Relaxed structures from a DFT study of interstitial C near the interface of SiO2 on the polar faces of 4H-SiC

They can include metastable forms and reference structures, such as a clean host or a free molecule. Learned potentials proposed many of the starting structures, and made any amorphous part.

A periodic cell (C92H8O63Si120), relaxed in r2SCAN:
283
Lattice="11.0972 0 0 -0.4268 11.089 0 -0.8096 0.6209 25.9901" pbc="T T T"
C 4.047 4.641 0.485
C 4.917 1.638 0.627
C 3.157 7.631 0.607
C 10.834 0.114 0.746
C 7.945 1.043 0.717
C 1.868 2.386 0.736
C 0.956 5.305 0.707
C 6.146 6.867 0.68
C 8.263 9.028 0.688
C 2.302 10.565 0.736
C 9.995 3.055 0.765
C 7.017 3.893 0.757
C 9.168 6.069 0.797
C 0.167 8.292 0.783
C 5.289 9.818 0.764
Si 2.739 5.86 1.147
Si 3.609 2.903 1.21
Si 6.581 2.177 1.327
Si 5.724 5.134 1.274
Si 7.839 7.323 1.338
Si 4.864 8.088 1.313
Si 1.879 8.822 1.32
Si 7.019 10.323 1.252
Si 4.019 11.045 1.34
Si 1.443 0.665 1.357
Si 0.585 3.582 1.36
Si 8.72 4.32 1.373
Si -0.241 6.588 1.417
Si 9.969 9.502 1.362
Si 9.617 1.368 1.477
C 3.601 2.905 3.138
C 2.733 5.853 3.098
C 1.45 0.673 3.238
C 6.579 2.152 3.214
C 0.593 3.613 3.237
C 8.716 4.359 3.247
C 5.714 5.116 3.173
C 7.86 7.321 3.222
C 4.865 8.072 3.198
C 1.887 8.81 3.208
C 9.985 9.525 3.245
C 7.021 10.313 3.174
C 4.02 11.036 3.219
C 9.585 1.391 3.314
C -0.24 6.575 3.272
Si 6.157 0.43 3.839
Si 3.167 1.18 3.829
Si 5.295 3.391 3.815
Si 2.312 4.139 3.782
Si 7.421 5.597 3.843
Si 4.433 6.341 3.804
Si 1.478 7.078 3.831
Si 6.577 8.573 3.824
Si 3.59 9.303 3.838
Si 0.193 1.9 3.904
Si 8.281 2.635 3.876
Si 10.423 4.848 3.877
Si 9.566 7.808 3.876
Si 0.604 10.031 3.863
Si 8.711 10.754 3.886
C 6.158 0.415 5.732
C 3.171 1.176 5.73
C 5.296 3.385 5.712
C 2.302 4.151 5.678
C 7.424 5.599 5.738
C 4.439 6.339 5.713
C 1.471 7.083 5.729
C 6.577 8.567 5.729
C 3.591 9.291 5.728
C 0.184 1.903 5.784
C 8.278 2.634 5.76
C 10.413 4.856 5.759
C 9.568 7.814 5.761
C 0.609 10.037 5.76
C 8.711 10.759 5.771
Si 3.569 2.93 6.305
Si 4.024 11.006 6.345
Si 1.472 0.676 6.39
Si 9.562 1.4 6.386
Si 6.565 2.138 6.36
Si 0.614 3.641 6.364
Si 8.701 4.361 6.376
Si 5.715 5.106 6.354
Si 2.739 5.855 6.359
Si -0.236 6.584 6.363
Si 7.852 7.33 6.36
Si 4.871 8.06 6.357
Si 1.892 8.804 6.377
Si 9.999 9.538 6.391
Si 7.003 10.281 6.391
C 3.538 2.963 8.156
C 0.613 3.646 8.245
C 5.719 5.102 8.248
C -0.232 6.59 8.243
C 7.856 7.333 8.24
C 4.029 10.978 8.231
C 1.479 0.682 8.288
C 9.555 1.397 8.264
C 6.525 2.113 8.25
C 8.695 4.35 8.263
C 2.736 5.865 8.259
C 4.882 8.05 8.255
C 1.897 8.809 8.271
C 10.008 9.545 8.278
C 7.012 10.28 8.293
Si 4.729 1.663 8.728
Si 9.147 6.107 8.835
Si 7.843 0.924 8.934
Si 1.892 2.429 8.893
Si 10.018 3.115 8.854
Si 6.954 3.823 8.874
Si 4.011 4.639 8.89
Si 1.038 5.361 8.902
Si 6.163 6.817 8.891
Si 3.178 7.579 8.907
Si 0.194 8.31 8.897
Si 8.3 9.047 8.908
Si 5.314 9.761 8.912
Si 2.342 10.533 8.916
Si -0.665 11.277 8.908
C 4.488 1.959 10.472
C 10.044 3.104 10.722
C 9.167 6.109 10.69
C 1.88 2.465 10.813
C 6.974 3.799 10.751
C 4.017 4.763 10.811
C 1.048 5.369 10.818
C 6.203 6.781 10.792
C 3.195 7.606 10.82
C 0.209 8.306 10.791
C 8.333 9.037 10.806
C 5.389 9.634 10.816
C 2.39 10.53 10.815
C -0.615 11.282 10.803
C 7.935 0.901 10.863
Si 8.729 4.351 11.145
C 5.284 1.262 11.312
Si 1.536 0.704 11.405
Si 5.779 5.079 11.417
Si -0.253 6.577 11.401
Si 7.902 7.293 11.401
Si 1.907 8.815 11.428
Si 10.044 9.553 11.406
Si 9.646 1.423 11.474
Si 3.521 3.122 11.459
Si 0.586 3.657 11.461
Si 2.744 5.92 11.464
Si 4.934 7.976 11.472
Si 7.056 10.248 11.457
Si 4.117 10.736 11.565
Si 6.801 2.161 11.703
C 8.765 4.329 12.876
C 1.52 0.69 13.262
C 5.843 5.075 13.309
C -0.264 6.55 13.303
C 7.927 7.273 13.3
C 1.899 8.797 13.31
C 10.049 9.569 13.28
C 7.051 10.271 13.35
C 3.632 2.933 13.424
C 0.594 3.641 13.419
C 2.795 5.874 13.376
C 4.942 8.03 13.427
C 9.637 1.457 13.463
C 4.054 10.917 13.475
C 6.738 2.185 13.592
Si 7.673 5.447 13.837
Si 3.207 1.145 13.942
Si 10.237 4.821 13.876
Si 1.433 7.082 13.919
Si 9.621 7.828 13.864
Si 0.653 10.059 13.894
Si 6.21 0.398 14.039
Si 0.274 1.884 14.004
Si 8.443 2.9 14.012
Si 5.39 3.414 14.013
Si 2.278 4.205 14.05
Si 4.571 6.288 13.957
Si 6.684 8.516 13.983
Si 8.765 10.781 13.954
Si 3.573 9.178 14.085
C 8.812 4.467 15.207
H 1.261 7.146 15.366
O 9.563 7.955 15.497
O 0.721 10.238 15.539
O 3.003 1.068 15.583
O 5.481 3.627 15.648
O 4.781 6.16 15.593
O 7.006 8.554 15.618
O 8.754 10.518 15.587
O 5.635 11.418 15.649
O 0.477 1.68 15.668
O 2.038 4.466 15.673
O 3.327 8.884 15.691
Si 1.587 0.571 16.226
Si 8.501 9.006 16.152
H 8.821 4.542 16.29
Si 5.176 4.919 16.571
H 10.426 1.751 17.109
Si 2.395 5.109 17.128
O 2.416 6.725 17.146
Si 6.231 0.709 17.194
Si 3.075 8.212 17.158
O 7.459 1.752 17.317
O 3.879 4.576 17.474
O 6.276 5.282 17.693
O 8.75 8.949 17.722
O 4.895 1.439 17.769
O 4.54 8.148 17.829
O 1.276 11.513 17.827
O 6.084 10.384 17.948
O 10.028 1.519 17.96
O 2.09 9.094 18.094
O 1.481 4.524 18.329
Si 8.614 2.14 18.383
O 8.725 3.763 18.508
O 8.955 6.468 18.701
Si 5.574 9.032 18.689
Si 1.486 10.332 18.949
Si 8.396 7.972 18.955
O 6.784 8.038 19.086
Si 4.571 2.194 19.171
O 3.01 2.581 19.311
Si 5.896 5.021 19.291
O 5.507 3.461 19.438
Si 8.716 5.06 19.483
O 0.058 10.045 19.639
Si 1.883 3.672 19.666
O 8.157 1.447 19.774
H 4.85 5.909 19.785
O 4.832 9.504 20.031
O 0.539 2.954 20.22
O 7.252 5.207 20.159
O 2.503 10.665 20.187
O 4.989 1.13 20.306
O 9.067 8.575 20.28
O 9.83 4.851 20.626
Si 4.054 10.741 20.696
Si -1.001 9.7 20.812
O 2.422 4.65 20.873
Si 8.659 1.162 21.278
Si -0.51 3.583 21.299
O 9.242 10.981 21.309
O 9.511 2.471 21.729
O 1.035 6.698 21.74
O -0.216 9.04 22.066
O 7.34 0.927 22.208
Si 1.641 5.251 22.168
O 4.509 10.658 22.249
O 0.408 4.214 22.5
Si 0.186 7.642 22.745
Si 5.614 11.528 23.072
O 9.95 6.809 23.187
O 2.524 5.528 23.495
O 5.212 1.585 23.819
O 1.133 7.913 24.037
O 8.818 4.467 24.08
O 4.09 3.708 24.205
O 2.61 1.586 24.345
O 9.752 2.039 24.305
O 5.072 5.996 24.295
O 3.925 8.187 24.252
O 6.665 8.257 24.259
O 2.369 10.119 24.312
O 8.698 10.378 24.318
O 6.153 10.668 24.316
O -0.015 11.247 24.314
Si 9.572 5.886 24.454
Si 3.669 5.185 24.592
Si 4.06 2.212 24.734
Si 2.43 8.565 24.75
Si 5.311 7.52 24.803
Si 7.307 9.675 24.827
Si 1.485 11.324 24.883
Si 9.618 11.632 24.872
Si 8.781 3.129 25.028
O 7.431 2.145 25.308
O -0.111 5.671 25.267
O 8.528 6.768 25.337
H 0.975 3.018 25.631
H 6.241 4.502 25.653
H -0.668 8.866 25.678
H 4.449 10.448 25.662

A periodic cell (C92H8O63Si120), relaxed in r2SCAN:
283
Lattice="11.0972 0 0 -0.4268 11.089 0 -0.8096 0.6209 25.9901" pbc="T T T"
C 4.066 4.625 0.5
C 4.934 1.625 0.634
C 3.175 7.614 0.614
C 10.856 0.099 0.746
C 7.966 1.03 0.718
C 1.89 2.372 0.745
C 0.976 5.291 0.714
C 6.163 6.852 0.685
C 8.281 9.015 0.684
C 2.321 10.549 0.741
C 10.019 3.041 0.769
C 7.038 3.879 0.76
C 9.187 6.057 0.798
C 0.186 8.277 0.786
C 5.307 9.805 0.767
Si 3.629 2.888 1.223
Si 2.758 5.842 1.158
Si 6.6 2.164 1.328
Si 5.744 5.12 1.281
Si 7.858 7.31 1.337
Si 4.882 8.073 1.317
Si 1.898 8.807 1.326
Si 7.038 10.309 1.251
Si 4.036 11.031 1.344
Si 1.464 0.65 1.363
Si 0.61 3.569 1.368
Si 8.743 4.308 1.371
Si -0.222 6.575 1.42
Si 9.987 9.488 1.361
Si 9.639 1.352 1.476
C 2.754 5.831 3.114
C 1.474 0.657 3.244
C 6.601 2.14 3.216
C 3.624 2.887 3.15
C 0.624 3.599 3.248
C 8.741 4.348 3.243
C 5.734 5.1 3.181
C 7.88 7.308 3.22
C 4.883 8.058 3.2
C 1.907 8.793 3.215
C 10.005 9.51 3.244
C 7.04 10.298 3.172
C 4.039 11.023 3.224
C 9.61 1.375 3.31
C -0.218 6.562 3.274
Si 6.178 0.415 3.837
Si 3.19 1.167 3.842
Si 5.314 3.375 3.825
Si 2.346 4.114 3.811
Si 7.442 5.583 3.841
Si 4.452 6.328 3.81
Si 1.5 7.06 3.838
Si 6.595 8.559 3.822
Si 3.61 9.29 3.844
Si 0.217 1.884 3.905
Si 8.31 2.623 3.863
Si 10.45 4.834 3.877
Si 9.585 7.794 3.875
Si 0.623 10.016 3.867
Si 8.731 10.739 3.882
C 6.178 0.402 5.727
C 3.192 1.16 5.746
C 8.317 2.624 5.738
C 5.32 3.367 5.728
C 2.349 4.112 5.728
C 7.443 5.584 5.735
C 4.455 6.328 5.716
C 1.495 7.06 5.734
C 6.592 8.552 5.723
C 3.61 9.281 5.734
C 0.21 1.888 5.781
C 10.448 4.841 5.757
C 9.586 7.798 5.759
C 0.626 10.021 5.764
C 8.728 10.745 5.765
Si 6.612 2.127 6.33
Si 1.49 0.662 6.397
Si 9.59 1.385 6.371
Si 3.621 2.879 6.38
Si 0.643 3.62 6.373
Si 8.733 4.352 6.358
Si 5.729 5.098 6.353
Si 2.764 5.833 6.376
Si -0.215 6.57 6.362
Si 7.866 7.317 6.354
Si 4.886 8.05 6.361
Si 1.91 8.785 6.376
Si 10.014 9.523 6.39
Si 7.018 10.264 6.384
Si 4.043 10.999 6.355
C 9.593 1.384 8.245
C 6.632 2.119 8.195
C 8.732 4.353 8.237
C 5.719 5.097 8.242
C -0.216 6.579 8.24
C 7.859 7.323 8.231
C 4.044 10.987 8.239
C 1.49 0.671 8.292
C 3.635 2.866 8.302
C 0.646 3.626 8.253
C 2.755 5.83 8.278
C 4.886 8.043 8.256
C 1.908 8.787 8.264
C 10.014 9.531 8.275
C 7.016 10.265 8.278
Si 4.957 1.61 8.811
Si 10.036 3.103 8.844
Si 6.993 3.848 8.818
Si 9.16 6.11 8.822
Si 7.897 0.9 8.896
Si 1.913 2.408 8.932
Si 4.025 4.6 8.933
Si 1.045 5.346 8.91
Si 6.162 6.815 8.889
Si 3.185 7.559 8.914
Si 0.199 8.298 8.898
Si 8.299 9.036 8.901
Si 5.312 9.755 8.931
Si 2.342 10.512 8.902
Si -0.652 11.261 8.907
C 5.173 1.356 10.638
C 10.005 3.101 10.707
C 6.957 3.839 10.674
C 9.148 6.118 10.673
C 7.923 0.891 10.813
C 1.81 2.457 10.839
C 3.994 4.688 10.847
C 1.022 5.359 10.827
C 6.164 6.791 10.787
C 3.175 7.587 10.823
C 0.183 8.297 10.791
C 8.298 9.034 10.796
C 5.319 9.685 10.835
C 2.322 10.506 10.78
C -0.648 11.274 10.799
Si 8.701 4.363 11.103
Si 1.498 0.684 11.417
Si 6.694 2.151 11.421
Si 5.749 5.079 11.406
Si -0.282 6.575 11.407
Si 7.869 7.294 11.392
Si 1.883 8.809 11.421
Si 10.01 9.546 11.399
Si 7.007 10.25 11.439
Si 9.607 1.413 11.454
C 4.119 1.709 11.467
Si 0.521 3.657 11.474
Si 2.717 5.909 11.477
Si 4.902 8.012 11.474
Si 4.019 10.926 11.507
Si 3.313 3.214 11.736
C 8.702 4.346 12.829
C 1.471 0.691 13.268
C 5.785 5.081 13.284
C -0.312 6.544 13.314
C 7.881 7.272 13.292
C 1.864 8.812 13.3
C 10.006 9.566 13.271
C 7.014 10.273 13.331
C 9.568 1.456 13.435
C 6.57 2.17 13.354
C 0.516 3.648 13.432
C 2.735 5.887 13.395
C 4.903 8.035 13.42
C 4.032 10.933 13.449
C 3.486 3.028 13.655
Si 7.603 5.444 13.809
Si 3.165 1.149 13.949
Si 8.324 2.881 13.883
Si 10.151 4.806 13.869
Si 4.52 6.298 13.944
Si 1.385 7.108 13.925
Si 9.572 7.826 13.859
Si 0.607 10.059 13.894
Si 8.716 10.779 13.935
Si 6.159 0.409 13.973
Si 0.212 1.883 14.003
Si 5.319 3.431 13.998
Si 6.642 8.524 13.973
Si 3.551 9.202 14.059
Si 2.152 4.261 14.155
C 8.676 4.41 15.155
H 1.223 7.2 15.373
O 9.514 7.956 15.491
O 0.646 10.221 15.542
O 6.083 0.473 15.591
O 2.962 0.994 15.592
O 5.556 3.628 15.624
O 4.75 6.149 15.572
O 6.967 8.572 15.609
O 8.717 10.529 15.57
O 0.435 1.675 15.661
O 1.806 4.584 15.739
O 3.304 8.919 15.672
Si 8.465 9.021 16.142
Si 1.533 0.55 16.225
H 8.651 4.445 16.241
Si 5.15 4.903 16.541
H 10.403 1.782 17.105
Si 3.072 8.258 17.145
Si 6.217 0.771 17.157
Si 2.343 5.16 17.161
O 2.429 6.769 17.169
O 7.44 1.808 17.336
O 3.816 4.524 17.374
O 6.215 5.306 17.682
O 8.738 8.975 17.71
O 1.643 0.437 17.83
O 4.874 1.473 17.754
O 4.543 8.192 17.798
O 6.07 10.426 17.878
O 10.014 1.56 17.963
O 2.095 9.136 18.091
Si 8.601 2.174 18.397
O 1.483 4.612 18.414
O 8.707 3.797 18.53
Si 5.57 9.087 18.649
O 8.935 6.501 18.715
Si 8.38 8.009 18.951
Si 1.471 10.357 18.952
O 6.769 8.088 19.068
Si 4.543 2.224 19.157
O 2.978 2.599 19.304
Si 5.857 5.058 19.281
O 5.464 3.501 19.428
Si 8.687 5.096 19.499
Si 1.875 3.697 19.706
O 0.053 10.045 19.651
O 8.159 1.464 19.784
H 4.802 5.944 19.764
O 4.832 9.567 19.989
O 7.21 5.25 20.15
O 0.515 2.994 20.241
O 2.49 10.702 20.186
O 4.972 1.173 20.3
O 9.04 8.614 20.282
O 9.788 4.884 20.657
Si 4.046 10.781 20.682
Si 10.088 9.715 20.822
O 2.441 4.628 20.936
Si 8.661 1.18 21.288
Si -0.537 3.619 21.32
O 9.257 11.009 21.326
O 9.492 2.499 21.747
O 1.055 6.704 21.754
O -0.227 9.038 22.07
O 7.342 0.932 22.212
Si 1.641 5.255 22.204
O 4.506 10.677 22.233
O 0.385 4.241 22.524
Si 0.193 7.647 22.751
Si 5.619 11.523 23.071
O 9.963 6.804 23.193
O 2.514 5.53 23.538
O 5.228 1.574 23.839
O 1.136 7.924 24.044
O 8.838 4.457 24.087
O 4.087 3.696 24.207
O 9.781 2.027 24.308
O 5.083 5.977 24.303
O 3.939 8.169 24.256
O 6.68 8.237 24.262
O 2.399 10.109 24.324
O 8.709 10.371 24.317
O 6.159 10.643 24.301
O 0.004 11.221 24.317
O 2.62 1.574 24.352
Si 9.594 5.876 24.458
Si 3.678 5.173 24.609
Si 4.069 2.202 24.742
Si 5.325 7.503 24.807
Si 2.446 8.553 24.755
Si 7.319 9.661 24.822
Si 1.503 11.307 24.889
Si 9.638 11.616 24.872
Si 8.808 3.116 25.031
O 7.458 2.13 25.309
O -0.09 5.661 25.273
O 8.551 6.761 25.34
H 1 3.005 25.639
H 6.259 4.491 25.655
H -0.644 8.851 25.681
H 4.464 10.436 25.665

A periodic cell (C92H8O63Si120), relaxed in r2SCAN:
283
Lattice="11.0972 0 0 -0.4268 11.089 0 -0.8096 0.6209 25.9901" pbc="T T T"
C 4.057 4.622 0.5
C 4.925 1.623 0.636
C 3.17 7.609 0.612
C 10.845 0.098 0.747
C 7.953 1.029 0.717
C 1.881 2.369 0.746
C 0.969 5.29 0.713
C 6.153 6.85 0.688
C 8.268 9.013 0.683
C 2.313 10.546 0.743
C 10.009 3.04 0.769
C 7.029 3.878 0.767
C 9.18 6.055 0.802
C 0.179 8.274 0.785
C 5.297 9.802 0.77
Si 3.62 2.885 1.224
Si 2.751 5.84 1.16
Si 6.589 2.163 1.333
Si 5.734 5.117 1.285
Si 7.848 7.308 1.338
Si 4.873 8.071 1.321
Si 1.894 8.8 1.32
Si 7.027 10.308 1.253
Si 4.028 11.03 1.348
Si 1.454 0.647 1.361
Si 0.601 3.569 1.364
Si 8.734 4.306 1.377
Si -0.228 6.571 1.423
Si 9.973 9.483 1.352
Si 9.624 1.351 1.473
C 2.747 5.828 3.119
C 1.459 0.652 3.248
C 6.586 2.14 3.22
C 3.612 2.884 3.155
C 0.615 3.601 3.242
C 5.723 5.098 3.187
C 7.868 7.304 3.221
C 4.874 8.058 3.207
C 1.907 8.784 3.206
C 9.985 9.501 3.231
C 7.028 10.298 3.177
C 4.03 11.023 3.231
C 9.587 1.375 3.307
C 8.733 4.346 3.251
C -0.224 6.557 3.279
Si 6.169 0.418 3.849
Si 3.183 1.165 3.844
Si 5.302 3.374 3.835
Si 2.335 4.112 3.814
Si 7.433 5.58 3.846
Si 4.445 6.327 3.818
Si 1.495 7.057 3.844
Si 6.587 8.558 3.828
Si 0.606 9.987 3.831
Si 0.19 1.893 3.883
Si 8.286 2.625 3.875
Si 10.443 4.831 3.887
Si 9.573 7.784 3.873
Si 3.604 9.292 3.853
Si 8.72 10.737 3.88
C 6.171 0.41 5.743
C 5.299 3.369 5.737
C 2.337 4.113 5.731
C 7.438 5.58 5.738
C 4.452 6.331 5.726
C 1.495 7.063 5.747
C 6.588 8.553 5.73
C 0.599 9.964 5.709
C 3.172 1.152 5.767
C 0.165 1.9 5.755
C 8.278 2.63 5.753
C 10.446 4.834 5.773
C 9.574 7.781 5.754
C 3.608 9.292 5.752
C 8.72 10.743 5.765
Si 1.428 0.613 6.232
Si 9.544 1.395 6.373
Si 6.572 2.134 6.377
Si 3.601 2.887 6.393
Si 0.644 3.609 6.39
Si 8.726 4.352 6.374
Si 5.728 5.099 6.361
Si 2.762 5.833 6.385
Si -0.216 6.568 6.373
Si 7.857 7.309 6.36
Si 4.886 8.054 6.373
Si 1.912 8.79 6.386
Si 9.991 9.499 6.379
Si 7.014 10.267 6.393
Si 4.048 11.008 6.388
C 1.028 0.539 8.016
C 9.46 1.429 8.244
C 5.744 5.117 8.245
C 7.856 7.31 8.236
C 6.553 2.142 8.262
C 3.651 2.928 8.288
C 0.661 3.599 8.281
C 8.741 4.358 8.253
C 2.764 5.841 8.287
C -0.202 6.588 8.25
C 4.897 8.054 8.272
C 1.927 8.828 8.286
C 9.968 9.47 8.264
C 7.041 10.268 8.286
C 4.143 11.007 8.274
Si 9.17 6.113 8.839
Si 7.811 0.932 8.929
Si 10.035 3.101 8.876
Si 7.001 3.861 8.852
Si 4.069 4.636 8.935
Si 1.053 5.352 8.929
Si 6.172 6.822 8.902
Si 3.198 7.559 8.931
Si 0.21 8.315 8.922
Si 8.281 9.005 8.914
Si 5.368 9.763 8.932
Si 10.16 11.217 8.9
Si 4.882 1.66 8.961
Si 2.58 10.441 9.041
C 1.841 0.748 9.094
Si 2.027 2.573 9.094
C 10.06 3.099 10.736
C 6.994 3.852 10.704
C 9.171 6.123 10.688
C 7.858 0.929 10.836
C 4.067 4.625 10.844
C 1.052 5.37 10.838
C 6.18 6.83 10.799
C 3.209 7.551 10.836
C 0.207 8.313 10.808
C 8.301 9.033 10.806
C 5.344 9.776 10.838
C -0.75 11.268 10.771
C 4.874 1.654 10.894
C 2.432 10.439 10.898
C 1.944 2.548 10.957
Si 8.741 4.358 11.128
Si 1.489 0.693 11.155
Si 5.789 5.101 11.417
Si -0.253 6.581 11.42
Si 7.89 7.299 11.411
Si 10.01 9.551 11.412
Si 9.571 1.429 11.473
Si 6.602 2.169 11.476
Si 0.599 3.668 11.524
Si 2.777 5.841 11.48
Si 4.916 8.058 11.483
Si 1.92 8.768 11.472
Si 7.038 10.277 11.46
Si 4.071 10.988 11.536
Si 3.633 2.938 11.574
C 8.747 4.348 12.853
C 1.482 0.682 13.179
C 5.826 5.084 13.299
C -0.281 6.542 13.323
C 7.909 7.276 13.308
C 1.885 8.782 13.332
C 10.021 9.565 13.275
C 7.033 10.284 13.348
C 9.586 1.459 13.44
C 6.629 2.182 13.411
C 2.789 5.858 13.387
C 4.928 8.056 13.427
C 4.043 10.982 13.438
C 3.607 2.931 13.512
C 0.561 3.645 13.455
Si 7.643 5.446 13.829
Si 3.149 1.142 13.942
Si 8.366 2.885 13.907
Si 10.197 4.803 13.893
Si 1.423 7.07 13.937
Si 9.606 7.828 13.871
Si 0.632 10.073 13.86
Si 8.742 10.785 13.947
Si 6.184 0.432 13.996
Si 0.248 1.861 13.967
Si 5.364 3.416 14.008
Si 4.561 6.301 13.95
Si 6.671 8.533 13.986
Si 2.256 4.196 14.078
Si 3.564 9.218 14.059
C 8.718 4.418 15.179
H 1.258 7.12 15.384
O 9.545 7.96 15.503
O 0.675 10.218 15.516
O 6.085 0.43 15.611
O 2.955 1.023 15.58
O 0.432 1.656 15.639
O 5.545 3.636 15.637
O 4.796 6.167 15.583
O 6.995 8.575 15.621
O 8.744 10.532 15.582
O 2.008 4.481 15.695
O 3.34 8.941 15.677
Si 1.532 0.545 16.21
Si 8.494 9.023 16.152
H 8.692 4.458 16.265
Si 5.199 4.924 16.556
H 10.403 1.761 17.08
Si 2.412 5.133 17.13
O 2.455 6.749 17.133
Si 3.088 8.247 17.135
Si 6.232 0.757 17.169
O 7.454 1.799 17.33
O 3.894 4.57 17.444
O 6.284 5.302 17.689
O 8.759 8.974 17.722
O 4.891 1.468 17.758
O 4.553 8.183 17.806
O 1.226 11.507 17.815
O 10.028 1.55 17.949
O 6.088 10.419 17.902
O 2.096 9.109 18.083
Si 8.618 2.166 18.389
O 1.508 4.579 18.354
O 8.732 3.787 18.53
O 8.957 6.494 18.713
Si 5.584 9.073 18.658
Si 1.48 10.34 18.937
Si 8.397 7.999 18.954
O 6.786 8.074 19.07
Si 4.567 2.222 19.16
O 3.002 2.598 19.303
Si 5.892 5.049 19.283
O 5.498 3.491 19.437
Si 8.711 5.088 19.496
Si 1.888 3.697 19.673
O 0.066 10.035 19.651
O 8.173 1.457 19.777
H 4.842 5.94 19.765
O 4.847 9.55 20.001
O 0.533 2.991 20.216
O 7.241 5.238 20.161
O 2.505 10.69 20.167
O 4.987 1.164 20.3
O 9.055 8.601 20.289
O 9.817 4.88 20.65
Si 4.056 10.771 20.676
Si -0.998 9.708 20.821
O 2.439 4.647 20.898
Si 8.671 1.175 21.281
Si -0.515 3.608 21.304
O 9.263 11.001 21.324
O 9.513 2.49 21.736
O 1.05 6.702 21.75
O -0.22 9.038 22.077
O 7.349 0.932 22.21
Si 1.649 5.253 22.183
O 4.507 10.674 22.232
O 0.408 4.225 22.51
Si 0.191 7.642 22.75
Si 5.62 11.524 23.064
O 9.959 6.801 23.193
O 2.525 5.527 23.517
O 5.225 1.574 23.834
O 1.134 7.911 24.047
O 8.831 4.456 24.087
O 4.085 3.692 24.212
O 9.766 2.025 24.307
O 5.08 5.974 24.308
O 3.934 8.167 24.255
O 6.673 8.235 24.264
O 2.388 10.103 24.325
O 8.704 10.366 24.32
O 6.155 10.645 24.299
O -0.004 11.224 24.32
O 2.618 1.569 24.353
Si 9.588 5.875 24.457
Si 3.673 5.171 24.604
Si 4.067 2.197 24.741
Si 5.319 7.5 24.809
Si 2.44 8.546 24.754
Si 7.31 9.66 24.82
Si 1.496 11.305 24.889
Si 9.629 11.616 24.871
Si 8.796 3.116 25.03
O 7.443 2.133 25.309
O -0.095 5.658 25.272
O 8.547 6.758 25.344
H 0.993 3.001 25.64
H 6.251 4.49 25.662
H -0.65 8.841 25.68
H 4.453 10.433 25.668
